Relaxed structures from a DFT study of these cases:
- Sn in place of one Pd atom in the top plane of the Pd(111) surface
- Sn in place of one Pd atom 2.3 Å below the Pd(111) surface
- Sn in place of one Pd atom 4.5 Å below the Pd(111) surface

They can include metastable forms, forms that only their symmetry keeps from distorting, and reference structures, such as a clean host or a free molecule. Many lattices were held, and may come from another functional. Learned potentials proposed many of the starting structures, and made any amorphous part.

A slab (53 Pd and 1 Sn atoms), relaxed in rev-vdW-DF2 with the first 18 atoms held:
54
Lattice="8.2915 0 0 -4.1457 7.1806 0 0 0 24.8" pbc="T T F"
Pd 0 1.596 5.5
Pd 2.764 1.596 5.5
Pd 5.528 1.596 5.5
Pd -1.382 3.989 5.5
Pd 1.382 3.989 5.5
Pd 4.146 3.989 5.5
Pd -2.764 6.383 5.5
Pd 0 6.383 5.5
Pd 2.764 6.383 5.5
Pd 1.382 0.798 7.757
Pd 4.146 0.798 7.757
Pd 6.91 0.798 7.757
Pd 0 3.191 7.757
Pd 2.764 3.191 7.757
Pd 5.528 3.191 7.757
Pd -1.382 5.585 7.757
Pd 1.382 5.585 7.757
Pd 4.146 5.585 7.757
Pd 0 0.001 10.007
Pd 2.763 0.002 10.004
Pd 5.528 0.003 10.004
Pd 1.383 2.393 10.004
Pd 4.146 2.394 10.01
Pd 6.909 2.393 10.004
Pd 0.001 4.788 9.986
Pd 2.766 4.788 10.004
Pd 5.526 4.788 10.004
Pd -1.378 3.993 12.245
Pd 1.38 3.993 12.245
Pd 0.001 6.382 12.245
Pd 0 1.6 12.259
Pd 2.765 1.598 12.267
Pd 5.528 1.599 12.267
Pd 4.146 3.991 12.267
Pd -2.762 6.384 12.258
Pd 2.763 6.384 12.258
Pd 1.379 0.8 14.51
Pd 4.146 0.796 14.521
Pd 6.913 0.8 14.511
Pd 0.001 3.194 14.511
Pd 2.76 3.198 14.522
Pd 5.533 3.198 14.521
Pd -1.382 5.589 14.511
Pd 1.383 5.589 14.511
Pd 4.146 5.593 14.511
Pd 0.002 0.006 16.76
Pd 2.764 0.005 16.794
Pd 5.53 0.005 16.794
Pd -1.379 2.399 16.795
Pd 1.382 2.399 16.795
Sn 4.147 2.399 16.834
Pd -2.762 4.795 16.795
Pd 0.001 4.793 16.768
Pd 2.765 4.795 16.795

A slab (53 Pd and 1 Sn atoms), relaxed in rev-vdW-DF2 with the first 18 atoms held:
54
Lattice="8.2915 0 0 -4.1457 7.1806 0 0 0 24.8" pbc="T T F"
Pd 0 1.596 5.5
Pd 2.764 1.596 5.5
Pd 5.528 1.596 5.5
Pd -1.382 3.989 5.5
Pd 1.382 3.989 5.5
Pd 4.146 3.989 5.5
Pd -2.764 6.383 5.5
Pd 0 6.383 5.5
Pd 2.764 6.383 5.5
Pd 1.382 0.798 7.757
Pd 4.146 0.798 7.757
Pd 6.91 0.798 7.757
Pd 0 3.191 7.757
Pd 2.764 3.191 7.757
Pd 5.528 3.191 7.757
Pd -1.382 5.585 7.757
Pd 1.382 5.585 7.757
Pd 4.146 5.585 7.757
Pd -0.001 0.002 10.003
Pd 2.763 0.001 10.007
Pd 5.526 0.001 10.007
Pd -1.38 2.395 10.001
Pd 1.379 2.395 10.001
Pd 4.145 2.394 10.008
Pd -2.763 4.787 10.003
Pd -0.001 4.785 10.001
Pd 2.762 4.787 10.003
Pd -0.002 1.599 12.264
Pd 2.762 1.597 12.265
Pd 5.525 1.597 12.265
Pd -1.382 3.99 12.264
Pd 1.378 3.99 12.264
Pd 4.143 3.994 12.257
Pd -2.769 6.382 12.257
Pd -0.002 6.385 12.264
Pd 2.765 6.382 12.256
Pd 1.374 0.797 14.526
Pd 6.905 0.797 14.525
Pd -0.006 3.193 14.525
Pd 2.759 3.196 14.526
Pd 5.521 3.196 14.525
Pd -1.39 5.587 14.525
Pd 1.379 5.587 14.525
Pd 4.14 5.587 14.504
Sn 4.14 0.8 14.6
Pd 1.37 2.396 16.801
Pd 4.137 2.4 16.84
Pd 6.902 2.396 16.8
Pd -0.01 4.785 16.799
Pd 2.756 4.789 16.781
Pd 5.516 4.789 16.781
Pd -1.395 7.179 16.84
Pd 1.378 7.179 16.84
Pd 4.137 7.179 16.781

A slab (53 Pd and 1 Sn atoms), relaxed in rev-vdW-DF2 with the first 18 atoms held:
54
Lattice="8.2915 0 0 -4.1457 7.1806 0 0 0 24.8" pbc="T T F"
Pd 0 1.596 5.5
Pd 2.764 1.596 5.5
Pd 5.528 1.596 5.5
Pd -1.382 3.989 5.5
Pd 1.382 3.989 5.5
Pd 4.146 3.989 5.5
Pd -2.764 6.383 5.5
Pd 0 6.383 5.5
Pd 2.764 6.383 5.5
Pd 1.382 0.798 7.757
Pd 4.146 0.798 7.757
Pd 6.91 0.798 7.757
Pd 0 3.191 7.757
Pd 2.764 3.191 7.757
Pd 5.528 3.191 7.757
Pd -1.382 5.585 7.757
Pd 1.382 5.585 7.757
Pd 4.146 5.585 7.757
Pd 0 0 10.013
Pd 2.76 0.002 10.005
Pd 5.531 0.002 10.005
Pd -1.382 2.393 10.013
Pd 1.381 2.393 10.013
Pd 4.146 2.398 10.009
Pd 0 4.784 10.005
Pd 2.768 4.785 10.008
Pd 5.524 4.785 10.009
Pd 0 1.596 12.275
Pd 2.761 1.601 12.277
Pd 5.531 1.601 12.277
Pd -1.385 3.984 12.277
Pd 1.385 3.984 12.277
Pd 4.146 3.99 12.272
Pd -2.77 6.383 12.277
Sn 0 6.383 12.289
Pd 2.77 6.383 12.277
Pd 1.377 0.802 14.539
Pd 6.915 0.802 14.539
Pd 0 3.187 14.539
Pd 2.767 3.195 14.538
Pd 5.523 3.195 14.538
Pd 1.391 5.581 14.55
Pd 4.145 5.582 14.538
Pd 4.145 0.81 14.55
Pd -1.391 5.582 14.55
Pd 2.763 0.002 16.806
Pd 5.527 0.002 16.806
Pd 8.291 0 16.801
Pd -1.385 2.397 16.802
Pd 1.383 2.397 16.801
Pd 4.145 2.405 16.822
Pd -0.001 4.789 16.805
Pd 2.771 4.785 16.822
Pd 5.519 4.785 16.822
